Relaxed surfaces of CdPb3Se4 (Pm-3m)

Miller indices refer to the conventional cell with roughly a = 6.0 Å. A slab's termination, or an adsorbate's site, needn't be the most stable one. Unless it was free, the lattice is the bulk crystal's, which may come from another functional.

A (100) slab (3 Cd, 9 Pb and 12 Se atoms), relaxed in r2SCAN+rVV10 with the first 8 atoms held:
24
Lattice="6.0316 0 0 0 6.0316 0 0 0 29.499" pbc="T T F"
Cd 0 0 13.242
Se 3.016 0 13.242
Se 0 3.016 13.242
Pb 3.016 3.016 13.242
Se 0 0 16.257
Pb 3.016 0 16.257
Pb 0 3.016 16.257
Se 3.016 3.016 16.257
Se 3.016 0 7.188
Se 0 3.016 7.188
Pb 3.016 3.016 7.175
Cd 0 0 7.564
Pb 3.016 0 10.133
Pb 0 3.016 10.133
Se 3.016 3.016 10.082
Se 0 0 10.351
Cd 0 0 19.126
Se 3.016 0 19.293
Se 0 3.016 19.293
Pb 3.016 3.016 19.392
Se 0 0 21.818
Pb 3.016 0 22.155
Pb 0 3.016 22.155
Se 3.016 3.016 22.331

A (211) slab (5 Cd, 15 Pb and 20 Se atoms), relaxed in r2SCAN+rVV10 with the first 12 atoms held:
40
Lattice="8.53 0 0 0 10.447 0 0 0 26.7319" pbc="T T F"
Pb 2.132 3.482 12.135
Pb 6.397 3.482 12.135
Se 2.132 8.706 12.135
Se 6.397 8.706 12.135
Se 0 1.741 13.366
Se 4.265 1.741 13.366
Cd 0 6.965 13.366
Pb 4.265 6.965 13.366
Pb 2.132 0 14.597
Pb 6.397 0 14.597
Se 2.132 5.224 14.597
Se 6.397 5.224 14.597
Pb 6.402 0.044 7.427
Se 1.53 4.929 7.434
Se 8.462 8.867 8.334
Pb 3.88 3.641 8.385
Se 4.366 9.133 8.719
Cd 0.209 3.423 9.022
Se 6.601 2.003 9.501
Pb 2.003 6.982 9.488
Pb 6.382 7.239 9.606
Se 2.337 1.715 9.7
Se 4.227 5.242 10.785
Pb 0.041 10.422 10.827
Se 0.029 5.447 11.111
Cd 4.07 10.353 11.088
Cd 4.07 3.576 15.644
Se 0.029 8.482 15.621
Pb 0.041 3.507 15.905
Se 4.227 8.687 15.947
Se 2.337 1.767 17.032
Pb 6.382 6.691 17.126
Se 6.601 1.48 17.231
Pb 2.003 6.947 17.244
Cd 0.209 0.059 17.71
Se 4.366 4.796 18.013
Pb 3.88 10.288 18.347
Se 8.462 5.062 18.398
Pb 6.402 3.438 19.305
Se 1.53 9 19.298

A (110) slab (3 Cd, 9 Pb and 12 Se atoms), relaxed in r2SCAN+rVV10 with the first 12 atoms held:
24
Lattice="6.0316 0 0 0 8.53 0 0 0 27.2149" pbc="T T F"
Se 0 2.132 11.475
Pb 3.016 2.132 11.475
Se 0 6.397 11.475
Pb 3.016 6.397 11.475
Cd 0 0 13.607
Se 3.016 0 13.607
Pb 0 4.265 13.607
Se 3.016 4.265 13.607
Se 0 2.132 15.74
Pb 3.016 2.132 15.74
Se 0 6.397 15.74
Pb 3.016 6.397 15.74
Pb 3.016 6.176 7.442
Se 0 5.81 7.576
Pb 0 8.19 9.207
Se 3.016 8.406 9.224
Se 3.016 4.183 9.384
Cd 0 4.218 9.673
Cd 0 4.218 17.542
Se 3.016 4.183 17.831
Pb 0 8.19 18.008
Se 3.016 8.406 17.991
Se 0 5.81 19.639
Pb 3.016 6.176 19.773

A (310) slab (6 Cd, 18 Pb and 24 Se atoms), relaxed in r2SCAN+rVV10 with the first 16 atoms held:
48
Lattice="6.0316 0 0 0 19.0736 0 0 0 24.9105" pbc="T T F"
Se 0 4.768 11.025
Pb 3.016 4.768 11.025
Se 0 14.305 11.025
Pb 3.016 14.305 11.025
Cd 0 1.907 11.978
Se 3.016 1.907 11.978
Pb 0 11.444 11.978
Se 3.016 11.444 11.978
Se 0 8.583 12.932
Pb 3.016 8.583 12.932
Se 0 18.12 12.932
Pb 3.016 18.12 12.932
Pb 0 5.722 13.886
Se 3.016 5.722 13.886
Cd 0 15.259 13.886
Se 3.016 15.259 13.886
Pb 3.016 15.944 7.214
Se 0 15.644 7.269
Pb 3.016 6.735 7.369
Se 0 6.928 7.661
Se 3.016 4.007 8.101
Pb 0 4.065 8.233
Se 3.016 13.343 8.183
Cd 0 13.273 8.44
Pb 3.016 10.557 9.239
Se 0 10.657 9.201
Pb 3.016 1.085 9.251
Se 0 1.099 9.427
Pb 0 17.117 9.796
Se 3.016 17.174 9.816
Se 3.016 7.665 10.037
Cd 0 7.673 10.187
Se 0 2.712 14.774
Pb 3.016 2.718 15.018
Pb 3.016 12.286 15.117
Se 0 12.042 15.214
Cd 0 9.36 15.567
Se 3.016 9.457 15.743
Pb 0 18.866 15.664
Se 3.016 18.972 15.721
Se 0 15.809 16.467
Pb 3.016 6.565 16.69
Pb 3.016 15.943 16.688
Se 0 6.815 16.771
Cd 0 4.148 17.063
Se 3.016 3.793 17.673
Pb 0 13.253 17.753
Se 3.016 13.273 17.795

A (210) slab (4 Cd, 12 Pb and 16 Se atoms), relaxed in r2SCAN+rVV10 with the first 16 atoms held:
32
Lattice="6.0316 0 0 0 13.4871 0 0 0 26.5584" pbc="T T F"
Se 0 0 11.256
Pb 3.016 0 11.256
Pb 0 6.744 11.256
Se 3.016 6.744 11.256
Se 0 4.046 12.605
Pb 3.016 4.046 12.605
Cd 0 10.79 12.605
Se 3.016 10.79 12.605
Pb 0 1.349 13.954
Se 3.016 1.349 13.954
Se 0 8.092 13.954
Pb 3.016 8.092 13.954
Cd 0 5.395 15.302
Se 3.016 5.395 15.302
Se 0 12.138 15.302
Pb 3.016 12.138 15.302
Pb 3.016 1.488 7.483
Se 0 1.757 7.715
Se 3.016 12.299 8.507
Pb 0 12.458 8.568
Se 3.016 2.742 9.958
Pb 3.016 9.495 10.064
Cd 0 2.578 10.214
Se 0 9.602 10.243
Pb 3.016 2.764 16.496
Se 0 2.84 16.604
Se 3.016 9.564 16.87
Pb 0 9.769 16.943
Cd 0 0.231 17.652
Se 3.016 0.136 17.915
Pb 3.016 11.156 19.223
Se 0 11.562 19.183
